Relaxed point defects in Sn7Hf5O24 (P1)

Each is one defect in a periodic cell, named by the atoms that it adds and removes. Nearby atoms may have rearranged, and its site needn't be the most stable one. Unless it was free, the lattice is the bulk crystal's, which may come from another functional.

One interstitial Hf atom (Hf16O72Sn21, charge +3, atomic moments summing to 0.9 μB), loosely relaxed in r2SCAN+rVV10:
109
Lattice="-6.4536 -1.0653 -9.0827 -4.3822 -5.6743 9.0827 -10.2578 6.738 0.0016" pbc="T T T"
O -10.416 1.398 -8.82
Sn -7.414 -0.702 -7.801
Hf -12.554 3.393 -7.337
O -14.526 3.549 -6.777
O -12.318 1.534 -6.649
O -9.545 1.289 -6.312
O -7.185 -0.408 -5.809
O -11.447 -0.661 -5.458
O -4.438 -0.655 -5.375
O -9.204 -2.736 -5.265
O -12.447 4.073 -5.303
Sn -12.836 0.784 -4.802
Hf -14.432 4.17 -4.76
Sn -5.825 0.831 -4.739
O -16.426 3.636 -4.546
Sn -7.688 -1.757 -4.364
O -7.379 2.059 -4.428
Hf -16.315 1.54 -4.257
Hf -9.374 1.536 -4.307
O -14.352 2.064 -4.332
O -11.356 1.695 -3.764
O -9.145 -0.373 -3.661
O -18.324 1.69 -3.717
O -13.342 -0.604 -3.348
O -6.344 -0.536 -3.306
O -14.21 4.458 -2.754
O -11 -2.344 -2.729
O -8.155 -2.434 -2.464
O -11.451 4.172 -2.333
O -9.27 2.115 -2.238
O -16.296 2.076 -2.045
Hf -8.188 -4.26 -1.829
Sn -9.605 -1.069 -1.776
O -10.001 -5.019 -1.653
O -6.173 1.746 -1.654
Hf -11.245 2.259 -1.699
Sn -12.807 5.676 -1.7
O -13.256 1.723 -1.571
Hf -13.09 -0.405 -1.356
O -18.033 0.119 -1.355
O -11.145 0.159 -1.409
O -4.109 0.16 -1.359
Sn -11.52 -3.714 -1.273
Hf -6.098 -0.348 -1.309
Sn -14.658 3.173 -1.289
Sn -7.738 2.945 -1.226
O -15.157 -0.385 -0.996
O -8.091 -0.175 -0.772
O -0.998 -0.221 -0.734
O -12.902 -2.287 -0.591
O -5.889 -2.246 -0.582
O -9.063 4.457 -0.55
O -9.969 -2.554 -0.333
Hf -16.458 0.892 -0.211
O -13.302 4.306 -0.233
O -7.69 -4.373 0.212
O -10.99 2.515 0.317
O -15.248 2.348 0.548
O -11.944 -4.447 0.617
O -12.811 0.164 0.735
O -8.187 2.292 0.67
O -5.997 0.238 0.765
O -20.049 0.283 0.789
Sn -13.403 -3.104 1.261
Sn -6.362 -2.912 1.322
Sn -7.977 0.36 1.264
Sn -9.589 3.736 1.309
O -2.941 -0.155 1.409
O -17.163 -0.127 1.372
O -9.967 -0.139 1.393
O -7.93 -1.726 1.643
Hf -9.95 -2.238 1.713
O -14.906 -1.792 1.694
Sn -14.548 0.225 1.694
O -11.1 5.022 1.705
Hf -2.831 -2.275 1.793
Sn -4.476 1.125 1.763
Sn -11.425 1.18 1.818
Sn -8.392 -5.547 1.904
O -11.922 -2.116 2.233
O -4.812 -2.099 2.281
O -12.979 2.51 2.442
O -9.694 -4.094 2.474
O -6.9 -4.327 2.728
O -10.132 2.427 2.844
O -7.802 0.65 3.268
O -12.124 0.369 3.599
O -14.922 0.69 3.554
O -9.843 -1.647 3.762
Hf -11.842 -1.553 4.26
Hf -4.747 -1.48 4.34
O -6.722 -2.052 4.376
O -13.836 -2.028 4.412
Sn -13.398 1.857 4.399
O -4.644 -3.581 4.715
Sn -8.257 -0.779 4.667
Hf -6.625 -4.163 4.763
Sn -15.341 -0.795 4.917
O -8.619 -4.044 5.286
O -9.723 0.643 5.377
O -16.695 0.693 5.529
O -13.866 0.466 5.869
O -11.702 -1.407 6.296
O -8.743 -1.6 6.508
O -6.557 -3.561 6.815
Sn -10.211 -0.352 7.093
Hf -8.544 -3.453 7.328
Hf -13.652 0.669 7.852
O -10.667 -1.438 8.786

One interstitial Sn atom (Hf15O72Sn22, charge +4), loosely relaxed in r2SCAN+rVV10:
109
Lattice="-6.4536 -1.0653 -9.0827 -4.3822 -5.6743 9.0827 -10.2578 6.738 0.0016" pbc="T T T"
Sn -7.096 -0.806 -7.487
Hf -12.595 3.437 -7.39
O -14.562 3.586 -6.866
O -12.312 1.58 -6.635
O -9.538 1.356 -6.357
O -7.3 -0.361 -5.614
O -4.46 -0.659 -5.477
O -11.437 -0.649 -5.396
O -9.213 -2.646 -5.34
O -12.481 4.038 -5.333
Sn -12.84 0.85 -4.76
Hf -14.483 4.143 -4.834
Sn -5.778 0.804 -4.734
O -16.477 3.661 -4.688
O -14.402 2.072 -4.456
O -7.285 2.095 -4.388
Hf -9.266 1.532 -4.309
Hf -16.395 1.551 -4.332
Sn -7.724 -1.835 -4.212
O -11.263 1.651 -3.805
O -9.077 -0.362 -3.579
O -6.256 -0.585 -3.267
O -13.343 -0.523 -3.324
O -10.989 -2.289 -2.755
O -14.314 4.247 -2.798
O -11.341 4.089 -2.547
O -8.212 -2.55 -2.367
O -16.298 2.102 -2.252
O -9.206 2.119 -2.269
Sn -12.83 5.293 -1.969
Sn -16.639 -1.032 -1.788
Hf -11.197 2.202 -1.756
Sn -9.575 -1.067 -1.724
O -13.2 1.718 -1.654
O -6.227 1.717 -1.681
Hf -18.264 2.276 -1.723
O -10.027 -5.012 -1.612
O -11.135 0.146 -1.358
O -3.995 0.067 -1.436
O -18.197 0.165 -1.388
Sn -11.395 -3.582 -1.274
Hf -13.124 -0.382 -1.314
Hf -6.07 -0.412 -1.274
Sn -7.722 3.045 -1.28
Sn -14.765 2.93 -1.245
O -1.124 -0.349 -0.853
O -15.11 -0.175 -0.776
O -8.028 -0.221 -0.745
O -5.841 -2.292 -0.588
O -9.075 4.484 -0.589
O -12.864 -2.304 -0.527
Sn -2.542 0.988 -0.417
O -13.323 4.226 -0.295
O -10.051 -2.45 -0.239
O -3.911 2.385 0.174
O -7.761 -4.224 0.292
O -10.989 2.488 0.254
O -12.001 -4.627 0.587
O -8.122 2.313 0.611
O -19.971 0.23 0.737
O -5.927 0.287 0.75
O -15.204 2.299 0.66
O -13.023 0.225 0.755
Sn -6.347 -2.999 1.284
O -2.855 -0.018 1.338
Sn -15.012 0.366 1.258
Sn -7.955 0.382 1.262
Sn -9.591 3.663 1.255
Sn -13.384 -2.907 1.359
O -17.015 -0.137 1.361
O -9.943 -0.139 1.395
O -14.959 -1.722 1.63
Hf -2.861 -2.306 1.733
O -7.837 -1.694 1.686
Sn -11.494 1.124 1.741
O -11.099 4.996 1.659
Sn -8.226 -5.557 1.784
Hf -9.818 -2.246 1.789
Sn -4.543 1.187 1.895
O -11.81 -2.122 2.268
O -4.821 -2.071 2.257
O -9.725 -4.192 2.425
O -12.887 2.596 2.42
O -10.127 2.377 2.75
O -6.897 -4.31 2.806
O -14.839 0.655 3.263
O -7.737 0.68 3.25
O -12.022 0.401 3.602
O -9.76 -1.65 3.811
Hf -11.759 -1.475 4.325
Hf -4.748 -1.503 4.312
Sn -13.406 1.843 4.272
O -13.74 -2.04 4.36
O -6.739 -2.031 4.508
O -4.675 -3.606 4.707
Sn -15.281 -0.775 4.668
Sn -8.244 -0.66 4.696
Hf -6.64 -4.136 4.775
O -8.653 -3.941 5.347
O -11.928 2.759 5.305
O -16.719 0.665 5.428
O -9.717 0.71 5.404
O -13.917 0.467 5.738
O -11.541 -1.284 6.337
O -8.686 -1.297 6.616
O -6.627 -3.528 6.995
Hf -8.854 -3.117 7.193
Hf -13.683 0.68 7.724
O -10.503 -1.501 8.713

One interstitial Sn atom (Hf15O72Sn22, charge +2), loosely relaxed in r2SCAN+rVV10:
109
Lattice="-6.4536 -1.0653 -9.0827 -4.3822 -5.6743 9.0827 -10.2578 6.738 0.0016" pbc="T T T"
Sn -7.42 -0.805 -7.797
Hf -12.543 3.376 -7.315
O -14.507 3.515 -6.766
O -12.321 1.476 -6.657
O -9.5 1.175 -6.311
O -7.198 -0.465 -5.804
O -11.445 -0.68 -5.417
O -4.378 -0.638 -5.444
O -9.239 -2.746 -5.288
O -12.4 4.078 -5.298
Sn -5.804 0.75 -4.799
Sn -12.815 0.779 -4.787
Hf -14.411 4.189 -4.775
O -16.398 3.637 -4.637
O -14.301 2.078 -4.363
O -7.322 2.065 -4.432
Sn -7.701 -1.843 -4.338
Hf -16.267 1.531 -4.273
Hf -9.323 1.493 -4.321
O -11.288 1.725 -3.824
O -9.096 -0.375 -3.648
O -13.336 -0.568 -3.3
O -6.335 -0.58 -3.333
O -11.008 -2.35 -2.754
O -14.184 4.428 -2.78
O -8.207 -2.571 -2.464
O -9.208 2.212 -2.319
O -11.447 4.165 -2.316
O -16.209 2.119 -2.25
Sn -16.62 -1.157 -1.755
Sn -9.582 -1.143 -1.777
O -9.921 -5.002 -1.651
O -6.188 1.748 -1.669
Hf -11.207 2.231 -1.74
Hf -18.2 2.285 -1.745
Sn -12.84 5.669 -1.683
O -13.19 1.725 -1.571
O -11.094 0.157 -1.479
O -18.103 0.17 -1.375
O -4.143 0.157 -1.426
Sn -11.466 -3.755 -1.332
Hf -13.07 -0.414 -1.277
Hf -6.111 -0.349 -1.335
Sn -14.689 3.098 -1.348
Sn -7.696 2.984 -1.193
O -15.089 -0.201 -0.873
O -8.107 -0.186 -0.775
O -5.933 -2.243 -0.681
O -1.01 -0.234 -0.747
O -12.91 -2.366 -0.609
O -9.02 4.475 -0.534
O -10.104 -2.483 -0.28
O -13.333 4.299 -0.265
O -3.948 2.273 0.223
O -7.715 -4.267 0.263
O -10.939 2.543 0.255
O -11.85 -4.548 0.578
O -15.149 2.569 0.562
O -12.664 0.117 0.731
O -8.18 2.281 0.664
O -20.069 0.227 0.819
O -6.014 0.189 0.763
Sn -15.431 0.668 1.02
Sn -13.358 -3.37 1.154
Sn -6.401 -2.91 1.232
O -17.235 -0.214 1.302
Sn -7.977 0.356 1.283
Sn -9.571 3.76 1.303
O -2.96 -0.21 1.394
O -9.951 -0.134 1.445
O -14.861 -2.119 1.646
O -7.957 -1.729 1.639
Hf -9.951 -2.234 1.715
O -11.151 4.956 1.689
Sn -8.34 -5.54 1.774
Hf -2.918 -2.336 1.753
Sn -4.505 1.044 1.786
Sn -11.369 1.257 1.759
O -12.026 -2.123 2.235
O -4.878 -2.069 2.274
Sn -13.645 -0.68 2.391
O -9.68 -4.098 2.452
O -12.881 2.521 2.5
O -6.806 -4.384 2.694
O -10.069 2.415 2.803
O -7.797 0.632 3.303
O -12.113 0.248 3.53
O -14.815 0.605 3.577
O -9.789 -1.664 3.781
O -13.756 -1.898 4.265
Hf -4.771 -1.515 4.326
O -6.765 -2.055 4.406
Sn -13.407 1.875 4.426
Hf -11.632 -1.584 4.498
Hf -6.675 -4.16 4.739
O -4.686 -3.605 4.709
Sn -8.254 -0.739 4.771
Sn -15.359 -0.747 4.991
O -8.665 -4.013 5.265
O -11.822 2.698 5.301
O -9.774 0.621 5.397
O -16.723 0.714 5.545
O -13.836 0.451 5.893
O -11.599 -1.315 6.421
O -8.782 -1.504 6.617
O -6.574 -3.559 6.802
Hf -8.573 -3.418 7.292
Hf -13.62 0.703 7.869
O -10.6 -1.462 8.83

One interstitial Sn atom (Hf15O72Sn22, charge +3, atomic moments summing to 0.9 μB), loosely relaxed in r2SCAN+rVV10:
109
Lattice="-6.4536 -1.0653 -9.0827 -4.3822 -5.6743 9.0827 -10.2578 6.738 0.0016" pbc="T T T"
Sn -7.409 -0.805 -7.808
Hf -12.547 3.364 -7.315
O -14.499 3.527 -6.782
O -12.305 1.484 -6.65
O -9.523 1.219 -6.318
O -7.217 -0.462 -5.805
O -4.384 -0.651 -5.457
O -11.445 -0.678 -5.409
O -9.236 -2.753 -5.291
O -12.397 4.061 -5.302
Sn -5.808 0.729 -4.805
Sn -12.813 0.782 -4.786
Hf -14.422 4.182 -4.778
O -16.399 3.629 -4.642
O -14.3 2.077 -4.368
O -7.309 2.061 -4.413
Sn -7.703 -1.852 -4.334
Hf -16.267 1.522 -4.271
Hf -9.314 1.479 -4.315
O -11.281 1.705 -3.809
O -9.106 -0.384 -3.64
O -13.349 -0.553 -3.281
O -6.336 -0.591 -3.331
O -11.011 -2.351 -2.756
O -14.178 4.428 -2.787
O -8.205 -2.569 -2.455
O -9.212 2.194 -2.312
O -11.433 4.179 -2.346
O -16.204 2.114 -2.243
Sn -9.594 -1.143 -1.767
O -9.924 -5.012 -1.67
Sn -16.621 -1.148 -1.725
O -6.202 1.742 -1.669
Hf -11.207 2.247 -1.744
Hf -18.204 2.284 -1.745
Sn -12.837 5.674 -1.71
O -13.19 1.725 -1.564
O -18.118 0.165 -1.377
O -11.116 0.152 -1.4
O -4.145 0.156 -1.431
Sn -11.463 -3.759 -1.337
Hf -13.086 -0.399 -1.281
Hf -6.119 -0.357 -1.329
Sn -14.685 3.102 -1.345
Sn -7.707 2.975 -1.179
O -15.103 -0.187 -0.808
O -8.114 -0.192 -0.765
O -1.011 -0.232 -0.767
O -5.915 -2.253 -0.666
O -12.885 -2.336 -0.595
O -9.04 4.468 -0.542
O -10.088 -2.508 -0.282
O -13.318 4.306 -0.282
O -3.99 2.297 0.225
O -7.683 -4.281 0.266
O -10.951 2.542 0.258
O -11.869 -4.554 0.561
O -15.089 2.572 0.601
O -8.187 2.281 0.679
O -20.06 0.223 0.784
O -12.881 0.203 0.834
O -6.025 0.194 0.764
Sn -13.379 -3.374 1.121
Sn -15.426 0.692 1.057
Sn -6.389 -2.911 1.241
O -17.194 -0.209 1.33
Sn -7.991 0.353 1.289
Sn -9.576 3.764 1.305
O -2.956 -0.197 1.392
O -9.987 -0.146 1.434
O -14.839 -1.993 1.597
O -7.95 -1.73 1.639
Hf -9.924 -2.254 1.708
Hf -2.918 -2.32 1.736
O -11.151 4.963 1.684
Sn -8.341 -5.552 1.765
Sn -4.512 1.037 1.787
Sn -11.382 1.263 1.758
O -11.991 -2.17 2.233
O -4.874 -2.051 2.27
O -9.679 -4.115 2.444
Sn -13.515 -0.801 2.49
O -12.864 2.539 2.503
O -6.792 -4.396 2.692
O -10.068 2.412 2.801
O -7.8 0.635 3.31
O -14.782 0.547 3.368
O -12.068 0.239 3.564
O -9.756 -1.679 3.784
O -13.729 -1.903 4.3
Hf -4.758 -1.514 4.322
O -6.76 -2.042 4.408
Sn -13.393 1.898 4.39
Hf -11.563 -1.601 4.552
Hf -6.698 -4.132 4.737
O -4.696 -3.625 4.669
Sn -8.246 -0.732 4.787
Sn -15.373 -0.735 4.944
O -8.683 -4.011 5.26
O -11.818 2.699 5.302
O -9.779 0.609 5.415
O -16.716 0.722 5.496
O -13.891 0.488 5.813
O -11.618 -1.299 6.455
O -8.786 -1.497 6.636
O -6.587 -3.548 6.801
Hf -8.594 -3.427 7.285
Hf -13.633 0.69 7.828
O -10.609 -1.463 8.841

O in place of one Hf atom (Hf14O73Sn21, charge +2, atomic moments summing to 1.6 μB), loosely relaxed in r2SCAN+rVV10:
108
Lattice="-6.4536 -1.0653 -9.0827 -4.3822 -5.6743 9.0827 -10.2578 6.738 0.0016" pbc="T T T"
O -10.391 1.426 -8.839
Sn -7.41 -0.766 -7.78
Hf -12.549 3.342 -7.314
O -14.521 3.526 -6.794
O -12.237 1.4 -6.551
O -9.537 1.27 -6.309
O -7.185 -0.432 -5.785
O -4.397 -0.676 -5.473
O -8.94 -2.828 -5.368
O -12.443 3.969 -5.278
O -11.274 -0.811 -5.066
Sn -5.763 0.799 -4.826
Hf -14.429 4.178 -4.752
Sn -12.873 0.807 -4.688
O -16.415 3.652 -4.631
O -11.232 -2.061 -4.48
O -14.376 2.07 -4.381
O -7.291 2.068 -4.424
Sn -7.627 -1.757 -4.254
Hf -16.377 1.552 -4.302
Hf -9.282 1.556 -4.305
O -11.286 1.645 -3.776
O -9.012 -0.335 -3.602
O -13.416 -0.573 -3.276
O -6.239 -0.545 -3.294
O -11.153 -2.033 -3.128
O -14.233 4.375 -2.735
O -8.28 -2.551 -2.448
O -11.397 4.172 -2.434
O -16.283 2.142 -2.25
O -9.209 2.113 -2.242
Hf -18.273 2.263 -1.767
Sn -12.811 5.583 -1.759
O -10.015 -5.019 -1.696
Sn -16.66 -1.134 -1.732
Sn -9.518 -1.014 -1.74
Hf -11.204 2.276 -1.733
O -13.193 1.723 -1.645
O -6.122 1.738 -1.612
O -11.122 0.142 -1.389
O -18.187 0.154 -1.374
O -4.036 0.18 -1.389
Hf -13.117 -0.377 -1.267
Hf -5.992 -0.373 -1.288
Sn -14.731 2.993 -1.266
Sn -11.527 -3.826 -1.202
Sn -7.677 2.992 -1.242
O -15.116 -0.247 -0.762
O -7.994 -0.182 -0.757
O -1.048 -0.243 -0.748
O -12.876 -2.324 -0.64
O -5.859 -2.287 -0.597
O -9.092 4.429 -0.566
O -10.164 -2.462 -0.42
O -13.309 4.227 -0.279
O -7.807 -4.27 0.248
O -10.966 2.461 0.273
O -15.218 2.257 0.614
O -11.983 -4.49 0.667
O -20.069 0.221 0.75
O -8.115 2.279 0.666
O -13.025 0.213 0.764
O -5.931 0.186 0.82
Sn -6.409 -3.063 1.25
Sn -13.401 -3.03 1.278
Sn -15.034 0.323 1.271
Sn -7.948 0.339 1.291
Sn -9.589 3.684 1.298
O -17.021 -0.214 1.406
O -9.956 -0.155 1.354
O -2.963 -0.194 1.42
O -14.935 -1.769 1.649
O -7.926 -1.749 1.568
Sn -8.276 -5.637 1.735
Hf -9.913 -2.273 1.696
Hf -2.942 -2.339 1.728
Sn -4.414 1.141 1.704
O -11.162 4.956 1.691
Sn -11.489 1.113 1.751
O -11.884 -2.12 2.244
O -4.903 -2.12 2.237
O -9.637 -4.143 2.403
O -12.894 2.536 2.401
O -6.884 -4.401 2.733
O -10.11 2.356 2.779
O -14.839 0.596 3.281
O -7.703 0.598 3.303
O -12.007 0.374 3.61
O -9.812 -1.638 3.736
O -7.004 -2.134 4.3
Hf -11.783 -1.51 4.324
Sn -13.39 1.806 4.26
O -13.771 -2.048 4.412
O -4.627 -3.619 4.616
Hf -6.58 -4.197 4.718
Sn -15.306 -0.772 4.761
Sn -8.362 -0.689 4.783
O -8.6 -3.998 5.253
O -11.896 2.698 5.302
O -16.716 0.655 5.451
O -9.738 0.7 5.468
O -13.921 0.472 5.761
O -11.603 -1.306 6.348
O -8.813 -1.488 6.639
O -6.524 -3.521 6.752
Hf -8.536 -3.38 7.292
Hf -13.691 0.638 7.777
O -10.678 -1.43 8.835

O in place of one Hf atom (Hf14O73Sn21, charge -2), loosely relaxed in r2SCAN+rVV10:
108
Lattice="-6.4536 -1.0653 -9.0827 -4.3822 -5.6743 9.0827 -10.2578 6.738 0.0016" pbc="T T T"
O -10.441 1.382 -8.814
Sn -7.368 -0.745 -7.814
Hf -12.543 3.354 -7.321
O -14.525 3.524 -6.814
O -12.246 1.441 -6.587
O -9.513 1.291 -6.317
O -7.216 -0.428 -5.782
O -4.441 -0.718 -5.49
O -9.369 -2.428 -5.368
O -10.97 -0.596 -5.356
O -12.474 3.987 -5.29
O -10.638 -1.97 -4.855
Sn -12.845 0.767 -4.752
Sn -5.775 0.781 -4.785
Hf -14.465 4.156 -4.767
O -16.477 3.638 -4.652
O -7.333 2.044 -4.414
O -14.374 2.051 -4.434
Sn -7.701 -1.763 -4.268
Hf -16.362 1.5 -4.304
Hf -9.336 1.497 -4.307
O -11.32 1.635 -3.764
O -8.989 -0.315 -3.499
O -6.262 -0.608 -3.301
O -13.408 -0.524 -3.319
O -14.227 4.346 -2.771
O -8.319 -2.615 -2.49
O -11.416 4.187 -2.472
O -11.369 -2.027 -2.352
O -16.256 2.109 -2.274
O -9.234 2.178 -2.267
Hf -18.255 2.248 -1.754
Sn -12.811 5.623 -1.818
Sn -16.592 -1.158 -1.749
Sn -9.643 -1.148 -1.723
O -13.177 1.69 -1.659
Hf -11.229 2.309 -1.72
O -9.978 -5.016 -1.619
O -6.178 1.712 -1.632
Hf -12.911 -0.525 -1.359
O -18.135 0.134 -1.407
O -4.093 0.116 -1.354
Hf -6.064 -0.405 -1.287
O -11.036 0.275 -1.265
Sn -14.703 2.966 -1.287
Sn -7.691 3 -1.255
Sn -11.505 -3.706 -1.238
O -15.014 -0.301 -0.809
O -8.067 -0.266 -0.762
O -1.011 -0.275 -0.778
O -5.903 -2.338 -0.676
O -9.083 4.454 -0.573
O -12.989 -2.345 -0.473
O -13.278 4.222 -0.339
O -10.03 -2.539 -0.199
O -7.744 -4.307 0.25
O -10.995 2.526 0.291
O -11.968 -4.491 0.64
O -15.193 2.223 0.576
O -8.167 2.271 0.637
O -12.969 0.212 0.728
O -20.017 0.221 0.763
O -5.989 0.236 0.758
Sn -14.976 0.285 1.198
Sn -13.413 -3.069 1.327
Sn -6.383 -3.056 1.253
O -2.907 -0.161 1.3
Sn -7.982 0.322 1.265
Sn -9.612 3.723 1.29
O -16.993 -0.202 1.379
O -9.974 -0.142 1.426
O -7.912 -1.752 1.622
Hf -2.978 -2.271 1.669
O -14.948 -1.78 1.666
Sn -4.425 1.08 1.71
O -11.137 5.006 1.714
Sn -8.235 -5.62 1.774
Hf -9.904 -2.274 1.793
Sn -11.501 1.15 1.753
O -4.856 -2.085 1.983
O -11.893 -2.129 2.287
O -9.629 -4.161 2.448
O -12.854 2.624 2.44
O -6.851 -4.402 2.745
O -10.093 2.368 2.77
O -14.768 0.552 3.217
O -7.7 0.593 3.269
O -11.997 0.388 3.614
O -9.849 -1.64 3.817
Hf -11.828 -1.517 4.336
Sn -13.406 1.813 4.261
O -13.816 -2.061 4.411
O -6.907 -2.089 4.384
Hf -6.526 -3.949 4.746
O -4.597 -3.724 4.737
Sn -15.334 -0.728 4.736
Sn -8.269 -0.774 4.766
O -8.651 -4.093 5.335
O -11.878 2.704 5.286
O -16.717 0.696 5.416
O -9.685 0.663 5.446
O -13.87 0.418 5.757
O -11.574 -1.312 6.348
O -8.783 -1.528 6.657
O -6.562 -3.571 6.87
Hf -8.551 -3.433 7.304
Hf -13.668 0.674 7.758
O -10.677 -1.436 8.831

O in place of one Hf atom (Hf14O73Sn21, charge -4), loosely relaxed in r2SCAN+rVV10:
108
Lattice="-6.4536 -1.0653 -9.0827 -4.3822 -5.6743 9.0827 -10.2578 6.738 0.0016" pbc="T T T"
O -10.44 1.38 -8.814
Sn -7.396 -0.715 -7.832
Hf -12.571 3.429 -7.338
O -14.553 3.571 -6.81
O -12.364 1.558 -6.704
O -9.462 1.36 -6.358
O -7.211 -0.458 -5.791
O -4.453 -0.703 -5.474
O -9.513 -2.169 -5.327
O -11.155 -0.3 -5.339
O -12.463 4.045 -5.296
Sn -12.791 0.754 -4.82
Sn -5.827 0.773 -4.769
Hf -14.435 4.173 -4.734
O -16.407 3.644 -4.591
O -7.395 2.03 -4.428
O -14.321 2.058 -4.449
Sn -7.728 -1.813 -4.296
Hf -16.303 1.518 -4.292
Hf -9.453 1.451 -4.343
O -11.377 1.767 -3.727
O -8.97 -0.299 -3.489
O -6.289 -0.624 -3.291
O -13.437 -0.497 -3.328
O -14.207 4.339 -2.728
O -8.297 -2.629 -2.476
O -11.318 -2.068 -2.453
O -11.401 4.23 -2.414
O -9.251 2.183 -2.278
O -16.214 2.124 -2.248
Sn -16.604 -1.154 -1.758
Sn -9.648 -1.149 -1.756
Hf -18.214 2.236 -1.752
Hf -11.235 2.328 -1.715
Sn -12.828 5.616 -1.736
O -9.954 -4.999 -1.625
O -13.185 1.706 -1.601
O -6.205 1.719 -1.628
Hf -12.944 -0.494 -1.387
O -4.123 0.124 -1.363
Sn -11.496 -3.7 -1.29
Hf -6.086 -0.396 -1.278
O -18.132 0.126 -1.342
O -11.055 0.266 -1.308
Sn -7.718 3.01 -1.266
Sn -14.684 3.004 -1.209
O -15.028 -0.302 -0.811
O -8.087 -0.268 -0.757
O -1.014 -0.214 -0.793
O -5.918 -2.319 -0.644
O -9.086 4.476 -0.574
O -12.984 -2.334 -0.544
O -10.07 -2.498 -0.207
O -13.295 4.251 -0.234
O -7.795 -4.268 0.264
O -10.964 2.504 0.287
O -11.952 -4.458 0.607
O -15.294 2.195 0.565
O -8.212 2.275 0.618
O -12.974 0.155 0.708
O -20.036 0.256 0.759
O -6.002 0.252 0.768
Sn -14.965 0.304 1.213
Sn -13.413 -3.037 1.265
Sn -6.407 -3.05 1.277
O -2.94 -0.109 1.284
Sn -7.993 0.336 1.261
Sn -9.625 3.736 1.294
O -17.003 -0.143 1.37
O -9.987 -0.134 1.424
O -14.953 -1.76 1.632
O -7.934 -1.741 1.633
O -11.125 5.042 1.632
Sn -11.526 1.138 1.735
Sn -8.267 -5.601 1.783
Hf -9.925 -2.266 1.788
Sn -4.465 1.131 1.795
Hf -2.974 -2.188 1.916
O -4.888 -2.139 2.069
O -11.907 -2.109 2.264
O -12.989 2.472 2.278
O -9.666 -4.151 2.465
O -6.893 -4.395 2.763
O -10.161 2.412 2.792
O -14.79 0.562 3.234
O -7.78 0.627 3.261
O -12.023 0.368 3.599
O -9.876 -1.638 3.818
O -2.322 -2.451 3.899
Sn -13.385 1.871 4.232
Hf -11.874 -1.538 4.324
O -13.856 -2.056 4.418
O -6.943 -2.1 4.394
Hf -6.57 -3.968 4.762
O -4.648 -3.792 4.791
Sn -8.283 -0.758 4.757
Sn -15.338 -0.691 4.773
O -8.695 -4.093 5.344
O -11.802 2.527 5.375
O -16.761 0.688 5.464
O -9.678 0.665 5.453
O -13.863 0.446 5.758
O -11.59 -1.305 6.335
O -8.804 -1.532 6.652
O -6.592 -3.565 6.875
Hf -8.574 -3.432 7.323
Hf -13.671 0.694 7.754
O -10.696 -1.426 8.815

O in place of one Hf atom (Hf14O73Sn21, charge -6), loosely relaxed in r2SCAN+rVV10:
108
Lattice="-6.4536 -1.0653 -9.0827 -4.3822 -5.6743 9.0827 -10.2578 6.738 0.0016" pbc="T T T"
O -10.418 1.45 -8.865
Sn -7.439 -0.827 -7.843
Hf -12.499 3.386 -7.336
O -14.46 3.507 -6.844
O -12.263 1.484 -6.659
O -9.454 1.418 -6.385
O -7.239 -0.45 -5.793
O -4.407 -0.718 -5.537
O -12.405 4.029 -5.324
O -10.778 -0.338 -5.225
O -9.272 -2.74 -5.033
Sn -12.758 0.672 -4.831
Sn -5.81 0.723 -4.825
Hf -14.418 4.133 -4.793
O -16.354 3.572 -4.623
Hf -16.171 1.364 -4.423
O -7.352 1.986 -4.441
O -14.22 2.065 -4.422
Sn -7.672 -1.899 -4.34
Hf -9.42 1.38 -4.347
O -11.364 1.723 -3.757
O -8.864 -0.332 -3.453
O -6.223 -0.654 -3.33
O -13.36 -0.588 -3.313
O -14.198 4.371 -2.818
O -11.018 -2.331 -2.75
O -11.241 4.236 -2.513
O -8.093 -2.597 -2.359
O -16.133 2.088 -2.301
O -9.285 2.136 -2.278
Hf -18.115 2.203 -1.83
Sn -12.781 5.564 -1.751
O -9.88 -5.011 -1.706
Sn -16.589 -1.239 -1.727
Sn -9.556 -1.16 -1.741
O -13.219 1.589 -1.694
O -6.171 1.702 -1.697
Hf -11.326 2.382 -1.704
O -18.092 0.098 -1.369
O -4.09 0.095 -1.427
O -11.085 0.152 -1.42
Sn -11.435 -3.769 -1.333
Hf -13.015 -0.445 -1.337
Hf -6.091 -0.402 -1.3
Sn -7.734 2.92 -1.254
Sn -14.624 2.996 -1.278
O -15.039 -0.349 -0.76
O -0.968 -0.242 -0.846
O -8.042 -0.269 -0.683
O -12.852 -2.35 -0.644
O -5.725 -2.28 -0.591
O -12.931 3.916 -0.616
O -9.034 4.448 -0.612
O -10.09 -2.502 -0.262
O -7.715 -4.253 0.218
O -10.835 2.365 0.227
O -15.253 2.19 0.522
O -11.913 -4.498 0.566
O -12.943 0.115 0.713
O -20.011 0.293 0.678
O -5.946 0.333 0.694
O -8.141 2.25 0.677
Sn -13.337 -3.048 1.202
O -2.942 -0.058 1.183
Sn -14.919 0.335 1.25
Sn -6.292 -3.059 1.257
Sn -9.621 3.733 1.259
O -16.96 -0.168 1.363
O -9.941 -0.158 1.42
Sn -7.87 0.345 1.502
O -14.875 -1.754 1.624
O -7.881 -1.775 1.626
Sn -8.244 -5.608 1.706
Hf -9.874 -2.259 1.74
O -10.922 5.092 1.72
Sn -4.377 1.12 1.764
Sn -11.499 1.15 1.762
O -11.846 -2.135 2.239
O -4.955 -2.11 2.284
O -13.028 2.334 2.305
O -9.626 -4.159 2.422
O -6.88 -4.396 2.745
O -10.307 2.549 2.754
O -6.482 -0.104 3.258
O -14.842 0.592 3.267
O -8.515 0.987 3.468
O -11.937 0.304 3.649
O -9.774 -1.719 3.809
Hf -4.785 -1.416 4.089
Sn -13.344 1.923 4.2
Hf -11.79 -1.585 4.326
O -13.767 -2.083 4.397
O -6.775 -2.156 4.626
O -4.66 -3.624 4.67
Sn -15.248 -0.745 4.728
Sn -8.22 -0.734 4.689
Hf -6.604 -4.166 4.752
O -8.643 -4.116 5.269
O -11.751 2.641 5.269
O -16.693 0.652 5.454
O -9.7 0.605 5.571
O -13.845 0.541 5.709
O -11.584 -1.378 6.348
O -8.748 -1.579 6.616
O -6.542 -3.658 6.865
Hf -8.534 -3.471 7.298
Hf -13.633 0.671 7.732
O -10.674 -1.491 8.827
